Relaxed structures from a DFT study of Co(CO)3(NO) adsorbed on Co/Si-terminated CoSi(100)

They can include metastable forms and reference structures, such as a clean host or a free molecule. Learned potentials proposed many of the starting structures, and made any amorphous part.

A slab (C3Co49NO4Si48), relaxed in rev-vdW-DF2 with the first 48 atoms held:
105
Lattice="12.4992 0 0 -3.1248 9.3744 0 0 0 25" pbc="T T F"
Co 0 2.219 6
Co 6.25 2.219 6
Co 3.125 5.344 6
Co 9.374 5.344 6
Co 0 8.469 6
Co 6.25 8.469 6
Si 0.983 0 6.055
Si 7.232 0 6.055
Si 4.107 3.125 6.055
Si 10.357 3.125 6.055
Si 0.983 6.25 6.055
Si 7.232 6.25 6.055
Si 4.687 0.58 6.874
Si 10.937 0.58 6.874
Co 2.468 1.562 6.929
Co 8.718 1.562 6.929
Si 1.562 3.704 6.874
Si 7.812 3.704 6.874
Co -0.657 4.687 6.929
Co 5.593 4.687 6.929
Si -1.562 6.829 6.874
Si 4.687 6.829 6.874
Co 2.468 7.812 6.929
Co 8.718 7.812 6.929
Co 4.687 2.468 8.21
Co 10.937 2.468 8.21
Co 1.562 5.593 8.21
Co 7.812 5.593 8.21
Co -1.562 8.718 8.21
Co 4.687 8.718 8.21
Si 0.58 1.562 8.264
Si 6.829 1.562 8.264
Si 3.704 4.687 8.264
Si 9.954 4.687 8.264
Si 0.58 7.812 8.264
Si 6.829 7.812 8.264
Co 5.344 0 9.139
Co 11.594 0 9.139
Si 3.125 0.983 9.084
Si 9.374 0.983 9.084
Co 2.219 3.125 9.139
Co 8.469 3.125 9.139
Si 0 4.107 9.084
Si 6.25 4.107 9.084
Co -0.906 6.25 9.139
Co 5.344 6.25 9.139
Si 3.125 7.232 9.084
Si 9.374 7.232 9.084
Co 0.012 2.213 10.428
Co 6.265 2.222 10.42
Co 9.383 5.337 10.429
Co 3.138 5.351 10.421
Co 0.001 8.472 10.427
Co 6.27 8.453 10.425
Si 0.984 0.005 10.515
Si 4.111 3.137 10.468
Si 10.363 3.122 10.49
Si 7.231 6.243 10.51
Si 0.984 6.259 10.48
Si 4.119 9.363 10.47
Si 4.675 0.561 11.308
Si 10.952 0.557 11.305
Co 8.762 1.514 11.294
Si 1.563 3.709 11.303
Si 7.834 3.685 11.29
Co -0.65 4.676 11.297
Si -1.563 6.827 11.305
Si 4.71 6.811 11.316
Co 2.468 7.827 11.325
Co 8.744 7.779 11.321
Co 2.458 1.58 11.361
Co 5.596 4.67 11.371
Co 4.7 2.447 12.552
Co 10.984 2.493 12.621
Co 1.589 5.618 12.601
Co 7.823 5.568 12.631
Co 4.733 8.708 12.595
Si 6.882 1.496 12.725
Co -1.503 8.744 12.667
Si 3.696 4.66 12.787
Si 0.607 7.79 12.816
Si 0.582 1.567 12.868
Si 9.96 4.667 12.859
Si 6.856 7.761 12.881
Co 8.47 3.016 13.386
Si 0.045 4.102 13.435
Co -0.932 6.206 13.422
Si 3.18 7.18 13.437
Co 8.453 9.315 13.411
Si 9.48 0.904 13.459
Si 6.357 3.907 13.493
Co 5.277 6.152 13.521
Si 9.448 7.177 13.476
Co 2.28 9.3 13.543
Si 3.035 0.973 13.552
Co 2.217 3.101 13.582
N 4.36 1.123 14.799
Co 4.644 3.057 14.972
C 4.943 4.869 15.019
C 2.098 3.166 15.342
O 5.03 0.137 15.392
O 5.205 5.868 15.655
O 1.814 3.207 16.467
C 5.17 2.924 16.637
O 5.557 2.841 17.717

A slab (C3Co49NO4Si48), relaxed in rev-vdW-DF2 with the first 48 atoms held:
105
Lattice="12.4992 0 0 -3.1248 9.3744 0 0 0 25" pbc="T T F"
Co 0 2.219 6
Co 6.25 2.219 6
Co 3.125 5.344 6
Co 9.374 5.344 6
Co 0 8.469 6
Co 6.25 8.469 6
Si 0.983 0 6.055
Si 7.232 0 6.055
Si 4.107 3.125 6.055
Si 10.357 3.125 6.055
Si 0.983 6.25 6.055
Si 7.232 6.25 6.055
Si 4.687 0.58 6.874
Si 10.937 0.58 6.874
Co 2.468 1.562 6.929
Co 8.718 1.562 6.929
Si 1.562 3.704 6.874
Si 7.812 3.704 6.874
Co -0.657 4.687 6.929
Co 5.593 4.687 6.929
Si -1.562 6.829 6.874
Si 4.687 6.829 6.874
Co 2.468 7.812 6.929
Co 8.718 7.812 6.929
Co 4.687 2.468 8.21
Co 10.937 2.468 8.21
Co 1.562 5.593 8.21
Co 7.812 5.593 8.21
Co -1.562 8.718 8.21
Co 4.687 8.718 8.21
Si 0.58 1.562 8.264
Si 6.829 1.562 8.264
Si 3.704 4.687 8.264
Si 9.954 4.687 8.264
Si 0.58 7.812 8.264
Si 6.829 7.812 8.264
Co 5.344 0 9.139
Co 11.594 0 9.139
Si 3.125 0.983 9.084
Si 9.374 0.983 9.084
Co 2.219 3.125 9.139
Co 8.469 3.125 9.139
Si 0 4.107 9.084
Si 6.25 4.107 9.084
Co -0.906 6.25 9.139
Co 5.344 6.25 9.139
Si 3.125 7.232 9.084
Si 9.374 7.232 9.084
Co 0.019 2.237 10.422
Co 6.267 2.236 10.425
Co 3.146 5.339 10.412
Co 9.387 5.354 10.394
Co 0.002 8.461 10.422
Co 6.265 8.471 10.425
Si 7.236 0.002 10.474
Si 4.117 3.138 10.5
Si 10.359 3.166 10.518
Si 0.966 6.229 10.505
Si 7.235 6.253 10.49
Si -2.14 9.372 10.483
Si 4.692 0.576 11.286
Si 10.945 0.566 11.278
Co 2.492 1.541 11.298
Co 8.72 1.546 11.322
Si 1.587 3.699 11.287
Si 7.863 3.683 11.305
Si 4.703 6.826 11.296
Co 2.474 7.782 11.279
Co 8.732 7.781 11.331
Co -0.669 4.682 11.436
Co 5.591 4.708 11.375
Si -1.597 6.793 11.358
Co 10.993 2.442 12.589
Co 4.736 2.474 12.621
Co 7.805 5.502 12.581
Co 1.639 5.589 12.614
Co 4.713 8.705 12.585
Co -1.492 8.785 12.602
Si 6.846 1.5 12.798
Si 0.631 7.853 12.762
Si 0.622 1.565 12.856
Si 3.751 4.672 12.88
Si 6.862 7.797 12.863
Co 11.555 0.004 13.416
Co 2.256 3.07 13.399
Si 3.174 7.188 13.411
Co 2.215 9.311 13.413
Si 3.226 0.945 13.472
Si 9.458 0.861 13.456
Co 8.517 2.905 13.512
Si 0.21 3.991 13.528
Si 6.239 3.991 13.527
Si 10.19 4.443 13.498
Co -0.819 6.402 13.477
Co 5.371 6.181 13.569
Si 9.505 7.461 13.6
N 9.129 5.791 13.972
O -0.956 4.699 14.605
Co 7.82 4.751 14.961
C 5.138 6.506 15.275
C 8.51 3.089 15.419
O 8.803 2.445 16.362
O 4.899 6.774 16.374
C 7.595 5.347 16.606
O 7.489 5.686 17.702

A slab (C3Co49NO4Si48), relaxed in rev-vdW-DF2 with the first 48 atoms held:
105
Lattice="12.4992 0 0 -3.1248 9.3744 0 0 0 25" pbc="T T F"
Co 0 2.219 6
Co 6.25 2.219 6
Co 3.125 5.344 6
Co 9.374 5.344 6
Co 0 8.469 6
Co 6.25 8.469 6
Si 0.983 0 6.055
Si 7.232 0 6.055
Si 4.107 3.125 6.055
Si 10.357 3.125 6.055
Si 0.983 6.25 6.055
Si 7.232 6.25 6.055
Si 4.687 0.58 6.874
Si 10.937 0.58 6.874
Co 2.468 1.562 6.929
Co 8.718 1.562 6.929
Si 1.562 3.704 6.874
Si 7.812 3.704 6.874
Co -0.657 4.687 6.929
Co 5.593 4.687 6.929
Si -1.562 6.829 6.874
Si 4.687 6.829 6.874
Co 2.468 7.812 6.929
Co 8.718 7.812 6.929
Co 4.687 2.468 8.21
Co 10.937 2.468 8.21
Co 1.562 5.593 8.21
Co 7.812 5.593 8.21
Co -1.562 8.718 8.21
Co 4.687 8.718 8.21
Si 0.58 1.562 8.264
Si 6.829 1.562 8.264
Si 3.704 4.687 8.264
Si 9.954 4.687 8.264
Si 0.58 7.812 8.264
Si 6.829 7.812 8.264
Co 5.344 0 9.139
Co 11.594 0 9.139
Si 3.125 0.983 9.084
Si 9.374 0.983 9.084
Co 2.219 3.125 9.139
Co 8.469 3.125 9.139
Si 0 4.107 9.084
Si 6.25 4.107 9.084
Co -0.906 6.25 9.139
Co 5.344 6.25 9.139
Si 3.125 7.232 9.084
Si 9.374 7.232 9.084
Co 0.013 2.221 10.41
Co 6.263 2.207 10.428
Co 3.126 5.344 10.419
Co 9.4 5.363 10.417
Co 0.01 8.46 10.419
Co 6.25 8.46 10.437
Si 4.105 3.125 10.485
Si 10.359 3.14 10.476
Si 7.246 6.245 10.494
Si 0.979 6.254 10.489
Si -2.143 9.371 10.487
Si 4.111 9.371 10.507
Si 4.684 0.562 11.303
Si 10.949 0.61 11.293
Co 2.481 1.538 11.29
Co 8.742 1.536 11.32
Si 1.572 3.702 11.289
Si 7.813 3.685 11.278
Co -0.633 4.671 11.297
Co 5.586 4.666 11.309
Si -1.56 6.824 11.311
Si 4.691 6.801 11.314
Co 2.487 7.786 11.306
Co 8.708 7.814 11.411
Co 4.712 2.48 12.601
Co 10.979 2.507 12.58
Co 7.876 5.517 12.594
Co 1.587 5.608 12.611
Co -1.501 8.747 12.593
Si 6.865 7.955 12.718
Co 4.715 8.687 12.666
Si 6.851 1.543 12.805
Si 0.612 1.597 12.782
Si 10.022 4.657 12.827
Si 0.59 7.803 12.847
Si 3.737 4.668 12.857
Co 2.203 3.085 13.393
Co 8.434 3.108 13.385
Co -0.954 6.22 13.422
Si 3.156 7.14 13.42
Co 2.2 9.314 13.411
Si 3.205 0.951 13.463
Si 6.298 3.983 13.46
Si 0.082 4.069 13.469
Co 5.399 6.175 13.48
Co 11.682 0.045 13.556
Si 9.471 1.125 13.595
Si 9.484 7.256 13.592
N 6.853 6.906 14.326
O 8.172 6.366 14.525
Co 6.184 8.67 14.891
C 12.33 0.376 15.15
C 4.601 9.067 15.503
O 3.618 9.364 16.046
O 0.332 0.643 16.16
C 6.92 8.772 16.495
O 7.307 8.824 17.576

A slab (C3Co49NO4Si48), relaxed in rev-vdW-DF2 with the first 48 atoms held:
105
Lattice="12.4992 0 0 -3.1248 9.3744 0 0 0 25" pbc="T T F"
Co 0 2.219 6
Co 6.25 2.219 6
Co 3.125 5.344 6
Co 9.374 5.344 6
Co 0 8.469 6
Co 6.25 8.469 6
Si 0.983 0 6.055
Si 7.232 0 6.055
Si 4.107 3.125 6.055
Si 10.357 3.125 6.055
Si 0.983 6.25 6.055
Si 7.232 6.25 6.055
Si 4.687 0.58 6.874
Si 10.937 0.58 6.874
Co 2.468 1.562 6.929
Co 8.718 1.562 6.929
Si 1.562 3.704 6.874
Si 7.812 3.704 6.874
Co -0.657 4.687 6.929
Co 5.593 4.687 6.929
Si -1.562 6.829 6.874
Si 4.687 6.829 6.874
Co 2.468 7.812 6.929
Co 8.718 7.812 6.929
Co 4.687 2.468 8.21
Co 10.937 2.468 8.21
Co 1.562 5.593 8.21
Co 7.812 5.593 8.21
Co -1.562 8.718 8.21
Co 4.687 8.718 8.21
Si 0.58 1.562 8.264
Si 6.829 1.562 8.264
Si 3.704 4.687 8.264
Si 9.954 4.687 8.264
Si 0.58 7.812 8.264
Si 6.829 7.812 8.264
Co 5.344 0 9.139
Co 11.594 0 9.139
Si 3.125 0.983 9.084
Si 9.374 0.983 9.084
Co 2.219 3.125 9.139
Co 8.469 3.125 9.139
Si 0 4.107 9.084
Si 6.25 4.107 9.084
Co -0.906 6.25 9.139
Co 5.344 6.25 9.139
Si 3.125 7.232 9.084
Si 9.374 7.232 9.084
Co 0.015 2.232 10.423
Co 6.261 2.212 10.423
Co 3.127 5.345 10.432
Co 9.392 5.34 10.425
Co 0.012 8.464 10.433
Co 6.255 8.462 10.421
Si 0.987 0.008 10.483
Si 4.109 3.125 10.487
Si 10.356 3.131 10.486
Si 7.238 6.245 10.486
Si 0.982 6.253 10.504
Si 4.101 9.367 10.502
Si 4.687 0.583 11.294
Si 10.941 0.552 11.292
Co 8.727 1.53 11.31
Co 2.473 1.565 11.318
Si 1.566 3.706 11.314
Si 7.828 3.69 11.298
Co 5.632 4.656 11.289
Si -1.544 6.818 11.319
Si 4.702 6.821 11.292
Co 8.733 7.784 11.29
Co -0.651 4.685 11.372
Co 2.495 7.772 11.362
Co 10.949 2.435 12.577
Co 4.735 2.505 12.609
Co 7.879 5.617 12.61
Co -1.535 8.738 12.599
Co 4.739 8.738 12.629
Co 1.632 5.592 12.685
Si 3.793 4.673 12.787
Si 9.983 4.666 12.839
Si 6.863 7.805 12.84
Si 0.574 7.869 12.786
Si 0.626 1.52 12.864
Si 6.863 1.55 12.854
Co 8.468 3.072 13.401
Co 5.378 6.194 13.376
Si 9.443 7.201 13.436
Co 8.468 9.309 13.408
Co 2.187 9.365 13.377
Si 9.458 0.927 13.474
Si 3.196 0.992 13.494
Co 2.193 3.12 13.453
Si -0.005 3.884 13.453
Si 6.36 4.067 13.462
Co -0.89 6.211 13.583
Si 3.3 7.231 13.56
N 1.684 5.677 14.535
O 2.516 6.606 15.047
C -0.944 6.564 15.37
Co 0.335 4.893 15.499
C -0.868 3.754 16.113
O -1.281 7.21 16.289
O 10.849 3.009 16.517
C 1.019 5.252 17.114
O 1.466 5.418 18.157

A slab (C3Co49NO4Si48), relaxed in rev-vdW-DF2 with the first 48 atoms held:
105
Lattice="12.4992 0 0 -3.1248 9.3744 0 0 0 25" pbc="T T F"
Co 0 2.219 6
Co 6.25 2.219 6
Co 3.125 5.344 6
Co 9.374 5.344 6
Co 0 8.469 6
Co 6.25 8.469 6
Si 0.983 0 6.055
Si 7.232 0 6.055
Si 4.107 3.125 6.055
Si 10.357 3.125 6.055
Si 0.983 6.25 6.055
Si 7.232 6.25 6.055
Si 4.687 0.58 6.874
Si 10.937 0.58 6.874
Co 2.468 1.562 6.929
Co 8.718 1.562 6.929
Si 1.562 3.704 6.874
Si 7.812 3.704 6.874
Co -0.657 4.687 6.929
Co 5.593 4.687 6.929
Si -1.562 6.829 6.874
Si 4.687 6.829 6.874
Co 2.468 7.812 6.929
Co 8.718 7.812 6.929
Co 4.687 2.468 8.21
Co 10.937 2.468 8.21
Co 1.562 5.593 8.21
Co 7.812 5.593 8.21
Co -1.562 8.718 8.21
Co 4.687 8.718 8.21
Si 0.58 1.562 8.264
Si 6.829 1.562 8.264
Si 3.704 4.687 8.264
Si 9.954 4.687 8.264
Si 0.58 7.812 8.264
Si 6.829 7.812 8.264
Co 5.344 0 9.139
Co 11.594 0 9.139
Si 3.125 0.983 9.084
Si 9.374 0.983 9.084
Co 2.219 3.125 9.139
Co 8.469 3.125 9.139
Si 0 4.107 9.084
Si 6.25 4.107 9.084
Co -0.906 6.25 9.139
Co 5.344 6.25 9.139
Si 3.125 7.232 9.084
Si 9.374 7.232 9.084
Co 0.019 2.237 10.422
Co 6.267 2.236 10.425
Co 3.146 5.339 10.412
Co 9.387 5.354 10.393
Co 0.002 8.461 10.422
Co 6.265 8.471 10.425
Si 7.236 0.002 10.474
Si 4.117 3.138 10.5
Si 10.359 3.166 10.518
Si 0.966 6.229 10.505
Si 7.235 6.252 10.49
Si -2.14 9.372 10.483
Si 4.692 0.576 11.286
Si 10.945 0.566 11.278
Co 2.492 1.541 11.298
Co 8.72 1.546 11.322
Si 1.587 3.699 11.287
Si 7.863 3.683 11.305
Si 4.702 6.826 11.296
Co 2.474 7.782 11.279
Co 8.732 7.781 11.331
Co -0.669 4.682 11.435
Co 5.59 4.709 11.376
Si -1.597 6.793 11.358
Co 10.993 2.442 12.589
Co 4.735 2.474 12.621
Co 7.805 5.501 12.582
Co 1.639 5.589 12.614
Co 4.713 8.706 12.584
Co -1.492 8.785 12.602
Si 6.846 1.501 12.798
Si 0.631 7.852 12.762
Si 0.623 1.565 12.856
Si 3.751 4.673 12.882
Si 6.863 7.798 12.86
Co 11.555 0.004 13.415
Co 2.256 3.07 13.399
Si 3.175 7.188 13.411
Co 2.215 9.31 13.413
Si 3.226 0.945 13.472
Si 9.458 0.861 13.456
Co 8.518 2.905 13.511
Si 0.21 3.991 13.528
Si 6.237 3.992 13.529
Si 10.189 4.443 13.5
Co -0.819 6.402 13.477
Co 5.373 6.184 13.568
Si 9.505 7.46 13.601
N 9.128 5.791 13.973
O -0.956 4.7 14.605
Co 7.819 4.75 14.962
C 5.155 6.534 15.271
C 8.508 3.086 15.417
O 8.798 2.441 16.36
O 4.928 6.824 16.368
C 7.588 5.336 16.61
O 7.478 5.666 17.708
